Relaxed structures: Fm-3m Pt(100) on P4/nmm SrHCl(001)

9 cells of Pt(100) on 4 of SrHCl(001), with [01-1] along [100]; the film is strained by −2.1% and −2.1% in the plane and +3.2% along its normal. The learned potential PET-MAD placed the film on the substrate, for up to three pairs of terminations. DFT then relaxed up to 6 Å on each side of the interface, with the rest of the substrate held and the rest of the film rigid, and the same atoms of each slab alone.

The interface (Cl24H24Pt54Sr24), relaxed in r2SCAN+rVV10:
126
Lattice="8.1691 0 0 0 8.1691 0 0 0 44.8" pbc="T T F"
Cl 2.045 0.005 6.859
Cl 6.129 0.005 6.859
Cl 2.045 4.089 6.859
Cl 6.129 4.089 6.859
Sr 0.003 2.046 7.972
Sr 4.088 2.046 7.972
Sr 0.003 6.13 7.972
Sr 4.088 6.13 7.972
H 0.001 0.001 9.377
H 4.085 0.001 9.377
H 2.04 2.044 9.376
H 6.125 2.044 9.376
H 0.001 4.086 9.377
H 4.085 4.086 9.377
H 2.04 6.129 9.376
H 6.125 6.129 9.376
Sr 2.041 0.002 10.772
Sr 6.126 0.002 10.772
Sr 2.041 4.087 10.772
Sr 6.126 4.087 10.772
Cl 0 2.042 11.824
Cl 4.085 2.042 11.824
Cl 0 6.127 11.824
Cl 4.085 6.127 11.824
Cl 2.042 0 13.88
Cl 6.127 0 13.88
Cl 2.042 4.085 13.88
Cl 6.127 4.085 13.88
Sr 0 2.042 14.914
Sr 4.085 2.042 14.914
Sr 0 6.127 14.914
Sr 4.085 6.127 14.914
H 0 0 16.323
H 4.085 0 16.323
H 2.042 2.042 16.323
H 6.127 2.042 16.323
H 0 4.085 16.323
H 4.085 4.085 16.323
H 2.042 6.127 16.323
H 6.127 6.127 16.323
Sr 2.042 0 17.731
Sr 6.127 0 17.731
Sr 2.042 4.085 17.731
Sr 6.127 4.085 17.731
Cl 0 2.042 18.766
Cl 4.085 2.042 18.766
Cl 0 6.127 18.766
Cl 4.085 6.127 18.766
Cl 2.042 0 20.822
Cl 6.127 0 20.822
Cl 2.042 4.085 20.822
Cl 6.127 4.085 20.822
Sr 4.095 2.053 21.847
Sr 8.16 2.053 21.847
Sr 4.095 6.118 21.847
Sr 8.16 6.118 21.847
H 4.114 0.001 23.198
H 8.143 0.001 23.197
H 2.044 2.071 23.197
H 2.044 6.1 23.197
H 6.129 2.06 23.301
H 4.103 4.086 23.301
H 8.154 4.086 23.301
H 6.129 6.111 23.301
Sr 2.044 0.001 24.53
Sr 6.129 0.001 24.686
Sr 2.044 4.086 24.685
Sr 6.129 4.086 24.78
Cl 0.079 1.968 25.483
Cl 4.011 1.969 25.482
Cl 0.08 6.205 25.484
Cl 4.011 6.205 25.484
Pt 0.663 1.401 27.788
Pt 3.443 1.403 27.789
Pt 0.662 6.791 27.785
Pt 3.44 6.794 27.785
Pt 6.137 1.365 28.047
Pt 0.699 4.095 28.047
Pt 3.408 4.097 28.048
Pt 6.138 4.095 28.027
Pt 6.136 6.825 28.047
Pt 2.051 0.007 29.703
Pt 4.723 0.011 29.979
Pt 7.551 0.01 29.979
Pt 2.053 2.679 29.978
Pt 4.761 2.718 30.014
Pt 7.515 2.717 30.013
Pt 2.053 5.508 29.98
Pt 4.76 5.473 30.012
Pt 7.515 5.472 30.012
Pt 0.711 1.351 32.003
Pt 3.395 1.352 32.003
Pt 6.138 1.363 31.997
Pt 0.701 4.094 31.997
Pt 3.405 4.094 31.997
Pt 6.138 4.095 32.029
Pt 0.71 6.836 32.003
Pt 3.395 6.837 32.003
Pt 6.137 6.827 31.997
Pt 2.053 0.01 34.026
Pt 4.776 0.01 34.026
Pt 7.499 0.01 34.026
Pt 2.053 2.733 34.026
Pt 4.776 2.733 34.026
Pt 7.499 2.733 34.026
Pt 2.053 5.456 34.026
Pt 4.776 5.456 34.026
Pt 7.499 5.456 34.026
Pt 0.69 1.371 36.05
Pt 3.413 1.371 36.05
Pt 6.136 1.371 36.05
Pt 0.69 4.094 36.05
Pt 3.413 4.094 36.05
Pt 6.136 4.094 36.05
Pt 0.69 6.817 36.05
Pt 3.413 6.817 36.05
Pt 6.136 6.817 36.05
Pt 2.052 0.012 38.025
Pt 4.775 0.012 38.025
Pt 7.498 0.012 38.025
Pt 2.052 2.735 38.025
Pt 4.775 2.735 38.025
Pt 7.498 2.735 38.025
Pt 2.052 5.458 38.025
Pt 4.775 5.458 38.025
Pt 7.498 5.458 38.025

The strained slab of Fm-3m Pt(100) alone (Pt54), relaxed in r2SCAN+rVV10:
54
Lattice="8.1691 0 0 0 8.1691 0 0 0 23.04" pbc="T T F"
Pt 0.703 1.369 6.49
Pt 3.426 1.369 6.49
Pt 6.149 1.369 6.49
Pt 0.702 4.092 6.49
Pt 3.425 4.092 6.49
Pt 6.148 4.092 6.49
Pt 0.702 6.815 6.491
Pt 3.425 6.815 6.49
Pt 6.148 6.815 6.49
Pt 2.065 0.007 8.486
Pt 4.788 0.008 8.486
Pt 7.511 0.007 8.486
Pt 2.064 2.731 8.486
Pt 4.787 2.731 8.486
Pt 7.511 2.731 8.486
Pt 2.064 5.454 8.486
Pt 4.787 5.454 8.486
Pt 7.51 5.454 8.486
Pt 0.703 1.368 10.504
Pt 3.426 1.368 10.504
Pt 6.149 1.368 10.504
Pt 0.703 4.091 10.504
Pt 3.426 4.091 10.504
Pt 6.149 4.091 10.504
Pt 0.703 6.814 10.504
Pt 3.426 6.814 10.504
Pt 6.149 6.814 10.504
Pt 2.065 0.005 12.528
Pt 4.788 0.005 12.528
Pt 7.511 0.005 12.528
Pt 2.065 2.728 12.528
Pt 4.788 2.728 12.528
Pt 7.511 2.728 12.528
Pt 2.065 5.451 12.528
Pt 4.788 5.451 12.528
Pt 7.511 5.451 12.528
Pt 0.702 1.366 14.552
Pt 3.425 1.366 14.552
Pt 6.148 1.366 14.552
Pt 0.702 4.089 14.552
Pt 3.425 4.089 14.552
Pt 6.148 4.089 14.552
Pt 0.702 6.812 14.552
Pt 3.425 6.812 14.552
Pt 6.148 6.812 14.552
Pt 2.064 0.007 16.527
Pt 4.787 0.007 16.527
Pt 7.51 0.007 16.527
Pt 2.064 2.73 16.527
Pt 4.787 2.73 16.527
Pt 7.51 2.73 16.527
Pt 2.064 5.453 16.527
Pt 4.787 5.453 16.527
Pt 7.51 5.453 16.527
